Relaxed crystal structures

BeO (R3m), relaxed in r2SCAN:
{"group": "R3m", "cell": {"a": 2.689, "c": 32.796}, "sites": [["Be", "3a", 0, 0, 0], ["Be", "3a", 0, 0, 0.1332], ["Be", "3a", 0, 0, 0.2665], ["Be", "3a", 0, 0, 0.3999], ["Be", "3a", 0, 0, 0.5332], ["O", "3a", 0, 0, 0.0502], ["O", "3a", 0, 0, 0.1835], ["O", "3a", 0, 0, 0.3168], ["O", "3a", 0, 0, 0.4502], ["O", "3a", 0, 0, 0.5835]]}

BN (R3m), relaxed in r2SCAN:
{"group": "R3m", "cell": {"a": 2.546, "c": 31.498}, "sites": [["B", "3a", 0, 0, 0], ["B", "3a", 0, 0, 0.1336], ["B", "3a", 0, 0, 0.267], ["B", "3a", 0, 0, 0.4002], ["B", "3a", 0, 0, 0.5337], ["N", "3a", 0, 0, 0.0501], ["N", "3a", 0, 0, 0.1836], ["N", "3a", 0, 0, 0.3167], ["N", "3a", 0, 0, 0.4502], ["N", "3a", 0, 0, 0.5838]]}

BeS (R3m), relaxed in r2SCAN:
{"group": "R3m", "cell": {"a": 3.436, "c": 42.399}, "sites": [["Be", "3a", 0, 0, 0], ["Be", "3a", 0, 0, 0.1335], ["Be", "3a", 0, 0, 0.2669], ["Be", "3a", 0, 0, 0.4001], ["Be", "3a", 0, 0, 0.5336], ["S", "3a", 0, 0, 0.05], ["S", "3a", 0, 0, 0.1835], ["S", "3a", 0, 0, 0.3166], ["S", "3a", 0, 0, 0.45], ["S", "3a", 0, 0, 0.5835]]}

Be4BO4N (R3m), relaxed in r2SCAN:
{"group": "R3m", "cell": {"a": 2.645, "c": 32.818}, "sites": [["Be", "3a", 0, 0, 0], ["B", "3a", 0, 0, 0.1331], ["Be", "3a", 0, 0, 0.2662], ["Be", "3a", 0, 0, 0.4004], ["Be", "3a", 0, 0, 0.5326], ["O", "3a", 0, 0, 0.0496], ["O", "3a", 0, 0, 0.1824], ["O", "3a", 0, 0, 0.3159], ["N", "3a", 0, 0, 0.4536], ["O", "3a", 0, 0, 0.5822]]}

Be3B2O3N2 (R3m), relaxed in r2SCAN:
{"group": "R3m", "cell": {"a": 2.61, "c": 32.676}, "sites": [["Be", "3a", 0, 0, 0], ["B", "3a", 0, 0, 0.134], ["Be", "3a", 0, 0, 0.2657], ["Be", "3a", 0, 0, 0.401], ["B", "3a", 0, 0, 0.5324], ["O", "3a", 0, 0, 0.0489], ["N", "3a", 0, 0, 0.1855], ["O", "3a", 0, 0, 0.3146], ["N", "3a", 0, 0, 0.4535], ["O", "3a", 0, 0, 0.5809]]}

Be4BO4N (R3m), relaxed in HSEsol:
{"group": "R3m", "cell": {"a": 2.628, "c": 32.573}, "sites": [["Be", "3a", 0, 0, 0], ["B", "3a", 0, 0, 0.1332], ["Be", "3a", 0, 0, 0.2662], ["Be", "3a", 0, 0, 0.4005], ["Be", "3a", 0, 0, 0.5324], ["O", "3a", 0, 0, 0.0496], ["O", "3a", 0, 0, 0.1822], ["O", "3a", 0, 0, 0.3158], ["N", "3a", 0, 0, 0.4537], ["O", "3a", 0, 0, 0.5821]]}

BeB4ON4 (R3m), relaxed in HSEsol:
{"group": "R3m", "cell": {"a": 2.546, "c": 31.745}, "sites": [["B", "3a", 0, 0, 0], ["Be", "3a", 0, 0, 0.1345], ["B", "3a", 0, 0, 0.2679], ["B", "3a", 0, 0, 0.3992], ["B", "3a", 0, 0, 0.5353], ["N", "3a", 0, 0, 0.0503], ["N", "3a", 0, 0, 0.1863], ["N", "3a", 0, 0, 0.3177], ["O", "3a", 0, 0, 0.4465], ["N", "3a", 0, 0, 0.5856]]}

BeSe (R3m), relaxed in r2SCAN:
{"group": "R3m", "cell": {"a": 3.641, "c": 44.965}, "sites": [["Be", "3a", 0, 0, 0], ["Be", "3a", 0, 0, 0.1335], ["Be", "3a", 0, 0, 0.2669], ["Be", "3a", 0, 0, 0.4001], ["Be", "3a", 0, 0, 0.5336], ["Se", "3a", 0, 0, 0.0499], ["Se", "3a", 0, 0, 0.1834], ["Se", "3a", 0, 0, 0.3166], ["Se", "3a", 0, 0, 0.45], ["Se", "3a", 0, 0, 0.5835]]}

Be4BPS4 (R3m), relaxed in HSEsol:
{"group": "R3m", "cell": {"a": 3.343, "c": 41.895}, "sites": [["Be", "3a", 0, 0, 0], ["B", "3a", 0, 0, 0.134], ["Be", "3a", 0, 0, 0.2663], ["Be", "3a", 0, 0, 0.4006], ["Be", "3a", 0, 0, 0.5323], ["S", "3a", 0, 0, 0.0496], ["S", "3a", 0, 0, 0.1814], ["S", "3a", 0, 0, 0.3156], ["P", "3a", 0, 0, 0.4524], ["S", "3a", 0, 0, 0.5819]]}

Al4SiCN4 (R3m), relaxed in r2SCAN:
{"group": "R3m", "cell": {"a": 3.096, "c": 37.599}, "sites": [["Al", "3a", 0, 0, 0], ["Si", "3a", 0, 0, 0.1349], ["Al", "3a", 0, 0, 0.2662], ["Al", "3a", 0, 0, 0.4001], ["Al", "3a", 0, 0, 0.5329], ["N", "3a", 0, 0, 0.05], ["N", "3a", 0, 0, 0.1836], ["N", "3a", 0, 0, 0.3165], ["C", "3a", 0, 0, 0.454], ["N", "3a", 0, 0, 0.583]]}

Al4SiCN4 (R3m), relaxed in HSEsol:
{"group": "R3m", "cell": {"a": 3.083, "c": 37.368}, "sites": [["Al", "3a", 0, 0, 0], ["Si", "3a", 0, 0, 0.1349], ["Al", "3a", 0, 0, 0.2662], ["Al", "3a", 0, 0, 0.4001], ["Al", "3a", 0, 0, 0.5329], ["N", "3a", 0, 0, 0.0501], ["N", "3a", 0, 0, 0.1836], ["N", "3a", 0, 0, 0.3165], ["C", "3a", 0, 0, 0.4541], ["N", "3a", 0, 0, 0.583]]}

Al3Si2C2N3 (R3m), relaxed in HSEsol:
{"group": "R3m", "cell": {"a": 3.075, "c": 37.521}, "sites": [["Al", "3a", 0, 0, 0], ["Si", "3a", 0, 0, 0.1344], ["Al", "3a", 0, 0, 0.2661], ["Si", "3a", 0, 0, 0.4014], ["Al", "3a", 0, 0, 0.5327], ["C", "3a", 0, 0, 0.0533], ["N", "3a", 0, 0, 0.1825], ["N", "3a", 0, 0, 0.3157], ["C", "3a", 0, 0, 0.4532], ["N", "3a", 0, 0, 0.5821]]}

Be4BPS4 (R3m), relaxed in r2SCAN:
{"group": "R3m", "cell": {"a": 3.371, "c": 42.243}, "sites": [["Be", "3a", 0, 0, 0], ["B", "3a", 0, 0, 0.1339], ["Be", "3a", 0, 0, 0.2663], ["Be", "3a", 0, 0, 0.4006], ["Be", "3a", 0, 0, 0.5324], ["S", "3a", 0, 0, 0.0496], ["S", "3a", 0, 0, 0.1815], ["S", "3a", 0, 0, 0.3156], ["P", "3a", 0, 0, 0.4524], ["S", "3a", 0, 0, 0.582]]}

Be4BPS4 (Pmn21), relaxed in r2SCAN:
{"group": "Pmn2_1", "cell": {"a": 3.378, "b": 17.085, "c": 4.803}, "sites": [["B", "2a", 0, 0.0446, 0], ["Be", "2a", 0, 0.2456, 0.0303], ["Be", "2a", 0, 0.4489, 0.0302], ["Be", "2a", 0, 0.6518, 0.03], ["Be", "2a", 0, 0.8567, 0.0156], ["P", "2a", 0, 0.9553, 0.7369], ["S", "2a", 0, 0.1434, 0.7802], ["S", "2a", 0, 0.3473, 0.7829], ["S", "2a", 0, 0.5504, 0.783], ["S", "2a", 0, 0.7528, 0.7834]]}
